Relaxed structures from a DFT study of the step AsH3(g) → AsH2* + H* (at neighbouring atoms of two dimers in one row (bare Si and bare Ge)) on clean Si(001)-2×1

They can include metastable forms, forms that only their symmetry keeps from distorting, and reference structures, such as a clean host or a free molecule. Many lattices were held, and may come from another functional. Learned potentials proposed many of the starting structures, and made any amorphous part.

A slab (1 As, 1 Ge, 35 H and 111 Si atoms), relaxed in r2SCAN+rVV10 with the first 64 atoms held:
148
Lattice="15.3748 0 0 0 15.3748 0 0 0 21" pbc="T T F"
H 1.922 0.789 4.75
H 5.766 0.789 4.75
H 9.609 0.789 4.75
H 13.453 0.789 4.75
H 1.922 3.055 4.75
H 5.766 3.055 4.75
H 9.609 3.055 4.75
H 13.453 3.055 4.75
H 1.922 4.633 4.75
H 5.766 4.633 4.75
H 9.609 4.633 4.75
H 13.453 4.633 4.75
H 1.922 6.899 4.75
H 5.766 6.899 4.75
H 9.609 6.899 4.75
H 13.453 6.899 4.75
H 1.922 8.476 4.75
H 5.766 8.476 4.75
H 9.609 8.476 4.75
H 13.453 8.476 4.75
H 1.922 10.742 4.75
H 5.766 10.742 4.75
H 9.609 10.742 4.75
H 13.453 10.742 4.75
H 1.922 12.32 4.75
H 5.766 12.32 4.75
H 9.609 12.32 4.75
H 13.453 12.32 4.75
H 1.922 14.586 4.75
H 5.766 14.586 4.75
H 9.609 14.586 4.75
H 13.453 14.586 4.75
Si 1.922 1.922 5.718
Si 5.766 1.922 5.718
Si 9.609 1.922 5.718
Si 13.453 1.922 5.718
Si 1.922 5.766 5.718
Si 5.766 5.766 5.718
Si 9.609 5.766 5.718
Si 13.453 5.766 5.718
Si 1.922 9.609 5.718
Si 5.766 9.609 5.718
Si 9.609 9.609 5.718
Si 13.453 9.609 5.718
Si 1.922 13.453 5.718
Si 5.766 13.453 5.718
Si 9.609 13.453 5.718
Si 13.453 13.453 5.718
Si 0 1.922 7.077
Si 3.844 1.922 7.077
Si 7.687 1.922 7.077
Si 11.531 1.922 7.077
Si 0 5.766 7.077
Si 3.844 5.766 7.077
Si 7.687 5.766 7.077
Si 11.531 5.766 7.077
Si 0 9.609 7.077
Si 3.844 9.609 7.077
Si 7.687 9.609 7.077
Si 11.531 9.609 7.077
Si 0 13.453 7.077
Si 3.844 13.453 7.077
Si 7.687 13.453 7.077
Si 11.531 13.453 7.077
Si 3.898 0.004 8.423
Si 11.587 -0.001 8.433
Si 15.358 0.002 8.429
Si 3.862 3.844 8.437
Si 7.627 3.844 8.434
Si 11.543 3.841 8.435
Si 15.31 3.843 8.431
Si 3.908 7.685 8.426
Si 7.681 7.693 8.446
Si 11.59 7.69 8.437
Si 15.363 7.685 8.432
Si 3.862 11.53 8.432
Si 7.631 11.529 8.432
Si 11.552 11.53 8.431
Si 15.315 11.53 8.428
Si 7.666 15.373 8.431
Si 1.949 0.003 9.686
Si 9.631 0.001 9.695
Si 1.89 3.846 9.689
Si 9.58 3.851 9.697
Si 1.957 7.683 9.687
Si 9.65 7.693 9.725
Si 1.894 11.529 9.686
Si 9.589 11.51 9.691
Si 5.78 0.016 9.872
Si 13.482 0.009 9.88
Si 13.423 3.844 9.886
Si 5.739 3.854 9.893
Si 5.787 7.676 9.882
Si 13.486 7.676 9.882
Si 5.741 11.524 9.885
Si 13.43 11.526 9.882
Si 1.918 1.923 11.013
Si 9.602 1.92 11.023
Si 1.923 5.766 11.02
Si 9.591 5.76 11.03
Si 1.925 9.607 11.011
Si 9.611 13.435 10.995
Si 1.918 13.453 11.006
Si 9.603 9.629 11.062
Si 5.759 1.927 11.294
Si 13.448 1.925 11.296
Si 5.783 5.769 11.312
Si 13.444 5.76 11.298
Si 5.75 9.596 11.285
Si 13.47 9.598 11.28
Si 5.727 13.468 11.26
Si 13.469 13.459 11.272
Si 3.732 1.82 12.546
Si 11.418 1.83 12.548
Si 0.101 2.03 12.549
Si 0.099 5.655 12.547
Si 7.819 5.729 12.548
Si 3.735 9.496 12.549
Si 7.771 9.538 12.523
Si 0.111 9.71 12.54
Si 0.108 13.348 12.541
Si 7.756 13.462 12.478
Si 3.725 13.567 12.545
Si 11.443 13.566 12.508
Si 7.776 2.066 12.562
Si 3.746 5.875 12.55
Si 11.418 5.867 12.55
Si 11.475 9.455 12.568
Si 0.988 0.004 13.28
Si 8.694 0.062 13.275
Si 2.853 3.851 13.283
Si 10.518 3.857 13.278
Si 0.984 7.68 13.283
Si 2.853 11.529 13.274
Si 10.76 11.505 13.307
Ge 8.371 11.519 13.73
Si 8.434 7.655 13.764
Si 3.212 0.006 14.007
Si 0.627 3.844 14.005
Si 8.297 3.886 13.983
Si 3.208 7.685 14.007
Si 10.866 7.664 14.001
Si 0.628 11.53 13.995
Si 10.915 15.37 13.985
H 8.014 11.581 15.22
H 6.066 7.526 15.392
As 7.464 7.812 15.936
H 7.712 6.334 16.209

A slab (1 As, 1 Ge, 35 H and 111 Si atoms), relaxed in rev-vdW-DF2 with the first 64 atoms held:
148
Lattice="15.3748 0 0 0 15.3748 0 0 0 21" pbc="T T F"
H 1.922 0.789 4.75
H 5.766 0.789 4.75
H 9.609 0.789 4.75
H 13.453 0.789 4.75
H 1.922 3.055 4.75
H 5.766 3.055 4.75
H 9.609 3.055 4.75
H 13.453 3.055 4.75
H 1.922 4.633 4.75
H 5.766 4.633 4.75
H 9.609 4.633 4.75
H 13.453 4.633 4.75
H 1.922 6.899 4.75
H 5.766 6.899 4.75
H 9.609 6.899 4.75
H 13.453 6.899 4.75
H 1.922 8.476 4.75
H 5.766 8.476 4.75
H 9.609 8.476 4.75
H 13.453 8.476 4.75
H 1.922 10.742 4.75
H 5.766 10.742 4.75
H 9.609 10.742 4.75
H 13.453 10.742 4.75
H 1.922 12.32 4.75
H 5.766 12.32 4.75
H 9.609 12.32 4.75
H 13.453 12.32 4.75
H 1.922 14.586 4.75
H 5.766 14.586 4.75
H 9.609 14.586 4.75
H 13.453 14.586 4.75
Si 1.922 1.922 5.718
Si 5.766 1.922 5.718
Si 9.609 1.922 5.718
Si 13.453 1.922 5.718
Si 1.922 5.766 5.718
Si 5.766 5.766 5.718
Si 9.609 5.766 5.718
Si 13.453 5.766 5.718
Si 1.922 9.609 5.718
Si 5.766 9.609 5.718
Si 9.609 9.609 5.718
Si 13.453 9.609 5.718
Si 1.922 13.453 5.718
Si 5.766 13.453 5.718
Si 9.609 13.453 5.718
Si 13.453 13.453 5.718
Si 0 1.922 7.077
Si 3.844 1.922 7.077
Si 7.687 1.922 7.077
Si 11.531 1.922 7.077
Si 0 5.766 7.077
Si 3.844 5.766 7.077
Si 7.687 5.766 7.077
Si 11.531 5.766 7.077
Si 0 9.609 7.077
Si 3.844 9.609 7.077
Si 7.687 9.609 7.077
Si 11.531 9.609 7.077
Si 0 13.453 7.077
Si 3.844 13.453 7.077
Si 7.687 13.453 7.077
Si 11.531 13.453 7.077
Si 3.898 0.004 8.435
Si 11.587 -0.001 8.445
Si 15.358 0.002 8.44
Si 3.862 3.844 8.448
Si 7.626 3.844 8.447
Si 11.543 3.84 8.446
Si 15.31 3.844 8.443
Si 3.908 7.685 8.438
Si 11.59 7.69 8.449
Si 15.364 7.685 8.443
Si 3.863 11.53 8.443
Si 7.632 11.529 8.445
Si 11.552 11.53 8.442
Si 15.315 11.53 8.44
Si 7.667 15.373 8.442
Si 7.681 7.693 8.458
Si 1.948 0.003 9.711
Si 9.63 0.002 9.72
Si 1.891 3.846 9.713
Si 9.581 3.851 9.72
Si 1.956 7.683 9.712
Si 9.65 7.692 9.747
Si 1.896 11.529 9.711
Si 9.591 11.51 9.716
Si 5.782 0.017 9.89
Si 13.483 0.01 9.898
Si 13.422 3.845 9.905
Si 5.738 3.854 9.912
Si 5.788 7.675 9.902
Si 13.487 7.676 9.899
Si 5.742 11.524 9.904
Si 13.429 11.527 9.901
Si 1.917 1.923 11.049
Si 1.924 9.606 11.047
Si 9.61 13.435 11.032
Si 1.918 13.453 11.042
Si 9.603 1.921 11.059
Si 1.924 5.765 11.056
Si 9.592 5.76 11.065
Si 9.602 9.627 11.096
Si 5.76 1.927 11.32
Si 13.449 1.925 11.322
Si 5.784 5.768 11.341
Si 13.443 5.761 11.324
Si 5.75 9.595 11.312
Si 13.467 9.598 11.305
Si 5.725 13.469 11.285
Si 13.469 13.46 11.297
Si 7.749 13.467 12.52
Si 3.738 1.811 12.588
Si 11.425 1.823 12.592
Si 0.096 2.04 12.592
Si 7.771 2.079 12.605
Si 0.094 5.646 12.589
Si 7.817 5.72 12.59
Si 3.751 5.884 12.594
Si 11.422 5.877 12.595
Si 11.476 9.443 12.608
Si 3.74 9.486 12.593
Si 7.766 9.53 12.565
Si 0.104 9.719 12.582
Si 0.102 13.339 12.585
Si 3.73 13.576 12.59
Si 11.448 13.581 12.551
Si 0.989 0.004 13.324
Si 8.7 0.071 13.324
Si 2.853 3.85 13.327
Si 10.515 3.857 13.323
Si 0.985 7.68 13.326
Si 2.852 11.529 13.317
Si 10.768 11.508 13.357
Si 8.436 7.647 13.814
Ge 8.363 11.518 13.787
Si 3.229 0.006 14.094
Si 10.938 -0.002 14.076
Si 0.611 3.845 14.092
Si 8.279 3.889 14.07
Si 3.225 7.683 14.095
Si 10.883 7.662 14.092
Si 0.61 11.528 14.081
H 8.004 11.582 15.293
H 6.027 7.546 15.423
As 7.437 7.798 15.999
H 7.651 6.293 16.24

A slab (1 As, 1 Ge, 35 H and 111 Si atoms), relaxed in PBEsol with the first 64 atoms held:
148
Lattice="15.3748 0 0 0 15.3748 0 0 0 21" pbc="T T F"
H 1.922 0.789 4.75
H 5.766 0.789 4.75
H 9.609 0.789 4.75
H 13.453 0.789 4.75
H 1.922 3.055 4.75
H 5.766 3.055 4.75
H 9.609 3.055 4.75
H 13.453 3.055 4.75
H 1.922 4.633 4.75
H 5.766 4.633 4.75
H 9.609 4.633 4.75
H 13.453 4.633 4.75
H 1.922 6.899 4.75
H 5.766 6.899 4.75
H 9.609 6.899 4.75
H 13.453 6.899 4.75
H 1.922 8.476 4.75
H 5.766 8.476 4.75
H 9.609 8.476 4.75
H 13.453 8.476 4.75
H 1.922 10.742 4.75
H 5.766 10.742 4.75
H 9.609 10.742 4.75
H 13.453 10.742 4.75
H 1.922 12.32 4.75
H 5.766 12.32 4.75
H 9.609 12.32 4.75
H 13.453 12.32 4.75
H 1.922 14.586 4.75
H 5.766 14.586 4.75
H 9.609 14.586 4.75
H 13.453 14.586 4.75
Si 1.922 1.922 5.718
Si 5.766 1.922 5.718
Si 9.609 1.922 5.718
Si 13.453 1.922 5.718
Si 1.922 5.766 5.718
Si 5.766 5.766 5.718
Si 9.609 5.766 5.718
Si 13.453 5.766 5.718
Si 1.922 9.609 5.718
Si 5.766 9.609 5.718
Si 9.609 9.609 5.718
Si 13.453 9.609 5.718
Si 1.922 13.453 5.718
Si 5.766 13.453 5.718
Si 9.609 13.453 5.718
Si 13.453 13.453 5.718
Si 0 1.922 7.077
Si 3.844 1.922 7.077
Si 7.687 1.922 7.077
Si 11.531 1.922 7.077
Si 0 5.766 7.077
Si 3.844 5.766 7.077
Si 7.687 5.766 7.077
Si 11.531 5.766 7.077
Si 0 9.609 7.077
Si 3.844 9.609 7.077
Si 7.687 9.609 7.077
Si 11.531 9.609 7.077
Si 0 13.453 7.077
Si 3.844 13.453 7.077
Si 7.687 13.453 7.077
Si 11.531 13.453 7.077
Si 3.903 0.004 8.422
Si 7.667 -0.001 8.43
Si 11.591 0 8.434
Si 15.358 0.002 8.427
Si 3.86 3.844 8.435
Si 7.621 3.844 8.433
Si 11.543 3.841 8.434
Si 15.303 3.844 8.432
Si 3.914 7.685 8.425
Si 7.684 7.693 8.445
Si 11.596 7.69 8.438
Si 15.364 7.686 8.431
Si 3.862 11.53 8.431
Si 7.627 11.529 8.431
Si 11.552 11.529 8.43
Si 15.309 11.53 8.429
Si 1.95 0.003 9.684
Si 9.631 0.001 9.696
Si 1.887 3.846 9.687
Si 9.577 3.851 9.694
Si 1.96 7.684 9.685
Si 9.653 7.695 9.725
Si 1.892 11.528 9.687
Si 9.587 11.508 9.689
Si 5.785 0.019 9.87
Si 13.486 0.011 9.879
Si 13.417 3.847 9.887
Si 5.734 3.854 9.891
Si 5.793 7.677 9.88
Si 13.491 7.676 9.882
Si 5.738 11.524 9.884
Si 13.425 11.525 9.885
Si 1.917 1.923 11.016
Si 9.6 1.922 11.027
Si 1.924 5.767 11.021
Si 9.596 5.759 11.031
Si 1.925 9.605 11.015
Si 9.61 13.433 10.996
Si 1.917 13.453 11.009
Si 9.606 9.631 11.067
Si 5.76 1.929 11.288
Si 13.447 1.926 11.292
Si 5.785 5.769 11.304
Si 13.446 5.762 11.297
Si 5.749 9.596 11.279
Si 13.472 9.596 11.28
Si 5.72 13.47 11.251
Si 13.47 13.46 11.267
Si 3.736 1.804 12.542
Si 11.421 1.815 12.548
Si 0.097 2.049 12.546
Si 0.101 5.641 12.547
Si 7.819 5.716 12.54
Si 3.751 5.893 12.543
Si 3.739 9.477 12.546
Si 7.766 9.533 12.521
Si 0.112 9.722 12.543
Si 0.104 13.33 12.54
Si 7.748 13.467 12.469
Si 3.726 13.587 12.545
Si 11.445 13.593 12.503
Si 7.769 2.096 12.564
Si 11.423 5.881 12.555
Si 11.477 9.435 12.571
Si 0.999 0.005 13.23
Si 8.709 0.08 13.226
Si 2.843 3.853 13.231
Si 10.5 3.859 13.229
Si 1.01 7.678 13.244
Si 2.844 11.529 13.222
Si 10.747 11.508 13.242
Ge 8.374 11.521 13.716
Si 8.431 7.644 13.754
Si 3.208 0.009 14.032
Si 10.914 -0.001 14.017
Si 0.633 3.844 14.029
Si 8.295 3.9 14.014
Si 3.226 7.682 14.038
Si 10.856 7.661 14.03
Si 0.635 11.529 14.019
H 8.055 11.587 15.224
H 6.035 7.546 15.339
As 7.447 7.734 15.929
H 7.622 6.214 16.078
